Relaxed surfaces of GeSi2Co9 (Pmmn)

Miller indices refer to the conventional cell with roughly a = 3.9 Å, b = 5.6 Å, c = 11.8 Å. A slab's termination, or an adsorbate's site, needn't be the most stable one. Unless it was free, the lattice is the bulk crystal's, which may come from another functional.

A (001) slab (36 Co, 4 Ge and 8 Si atoms, net moment 55.8 μB), relaxed in r2SCAN:
48
Lattice="5.5873 0 0 0 7.8842 0 0 0 23.9252" pbc="T T F"
Ge 4.191 2.932 6.856
Ge 4.191 6.874 6.856
Co 0.046 0.961 7.14
Co 2.748 0.961 7.14
Co 1.397 2.932 7.112
Co 0.046 4.903 7.14
Co 2.748 4.903 7.14
Co 1.397 6.874 7.112
Co 4.191 0.961 8.992
Co 4.191 4.903 8.992
Si 1.397 0.961 9.061
Co 2.826 2.932 9.056
Co 5.555 2.932 9.056
Si 1.397 4.904 9.061
Co 2.826 6.875 9.056
Co 5.555 6.875 9.056
Co 2.808 0.961 10.981
Co 5.573 0.961 10.981
Co 1.397 2.932 10.969
Si 4.191 2.932 11.028
Co 2.808 4.903 10.981
Co 5.573 4.903 10.981
Co 1.397 6.874 10.969
Si 4.191 6.874 11.028
Si 1.397 0.96 12.897
Co 0.014 2.932 12.945
Co 2.78 2.932 12.945
Si 1.397 4.903 12.897
Co 0.014 6.874 12.945
Co 2.78 6.874 12.945
Co 4.191 0.961 12.956
Co 4.191 4.903 12.956
Co 0.033 0.96 14.869
Co 2.761 0.96 14.869
Co 1.397 2.931 14.933
Si 4.191 2.931 14.864
Co 0.033 4.902 14.869
Co 2.761 4.902 14.869
Co 1.397 6.874 14.933
Si 4.191 6.873 14.864
Co 4.191 0.961 16.813
Co 2.84 2.931 16.786
Co 5.541 2.931 16.786
Co 4.191 4.903 16.813
Co 2.84 6.874 16.786
Co 5.541 6.874 16.786
Ge 1.397 0.96 17.069
Ge 1.397 4.903 17.069

A (100) slab (72 Co, 8 Ge and 16 Si atoms, net moment 110.2 μB), relaxed in r2SCAN:
96
Lattice="5.5873 0 0 0 11.8429 0 0 0 27.825" pbc="T T F"
Ge 1.397 0.988 6.759
Co 4.191 0.965 6.999
Si 1.397 4.929 7.025
Si 1.397 8.833 7.024
Co 4.191 8.841 7.046
Co 2.801 10.794 6.986
Co 5.58 10.794 6.986
Co 2.826 2.985 7.089
Co 5.555 2.985 7.089
Co 4.191 4.936 7.067
Co 2.805 6.885 7.095
Co 5.576 6.885 7.095
Co 0.027 1.01 8.946
Co 2.767 1.01 8.946
Co 1.397 2.96 8.945
Co 1.397 10.813 8.874
Si 4.191 2.955 9.007
Co 0.019 4.913 9.028
Co 2.775 4.913 9.028
Co 1.397 6.881 8.959
Si 4.191 6.859 9
Co 0.025 8.822 9.027
Co 2.769 8.822 9.027
Ge 4.191 10.846 8.954
Ge 1.397 0.938 10.948
Co 4.191 0.991 10.919
Co 0.016 10.783 10.925
Co 2.778 10.783 10.925
Co 0.004 2.977 10.95
Co 2.79 2.977 10.95
Si 1.397 4.929 10.98
Co 4.191 4.924 10.975
Co 0.013 6.883 10.966
Co 2.781 6.883 10.966
Co 4.191 8.821 10.976
Si 1.397 8.854 10.981
Co 2.805 1.005 12.926
Co 5.576 1.005 12.926
Si 4.191 2.944 12.903
Co 1.397 2.96 12.923
Co 0.005 4.907 12.936
Co 2.788 4.907 12.936
Co 1.397 6.862 12.937
Si 4.191 6.856 12.901
Co 0.01 8.804 12.94
Co 2.784 8.804 12.94
Co 1.397 10.802 12.917
Ge 4.191 10.847 12.917
Ge 1.397 0.93 14.908
Co 4.191 0.975 14.908
Co 2.804 2.973 14.885
Co 5.577 2.973 14.885
Si 1.397 4.921 14.924
Co 4.191 4.915 14.888
Co 2.799 6.871 14.889
Co 5.582 6.871 14.889
Si 1.397 8.833 14.922
Co 4.191 8.817 14.902
Co 0.011 10.772 14.899
Co 2.782 10.772 14.899
Si 4.191 2.923 16.844
Co 1.397 2.956 16.849
Si 4.191 6.848 16.845
Co 1.397 6.853 16.85
Co 2.809 0.994 16.9
Co 5.572 0.994 16.9
Co 2.806 4.895 16.859
Co 5.575 4.895 16.859
Co 2.797 8.8 16.875
Co 5.584 8.8 16.875
Co 1.397 10.786 16.906
Ge 4.191 10.839 16.877
Co 2.818 2.956 18.798
Co 5.563 2.956 18.798
Si 1.397 4.919 18.825
Co 2.813 6.864 18.797
Co 5.568 6.864 18.797
Si 1.397 8.823 18.818
Ge 1.397 0.931 18.871
Co 4.191 4.896 18.866
Co 4.191 8.817 18.88
Co 2.821 10.767 18.879
Co 5.56 10.767 18.879
Co 4.191 0.964 18.951
Co 0.012 4.892 20.73
Co 2.782 4.892 20.73
Co 0.033 8.793 20.736
Co 2.761 8.793 20.736
Co 0.008 0.983 20.839
Co 2.786 0.983 20.839
Co 1.397 2.936 20.779
Si 4.191 2.944 20.801
Co 1.397 6.841 20.758
Si 4.191 6.848 20.8
Co 1.397 10.812 20.826
Ge 4.191 10.789 21.066
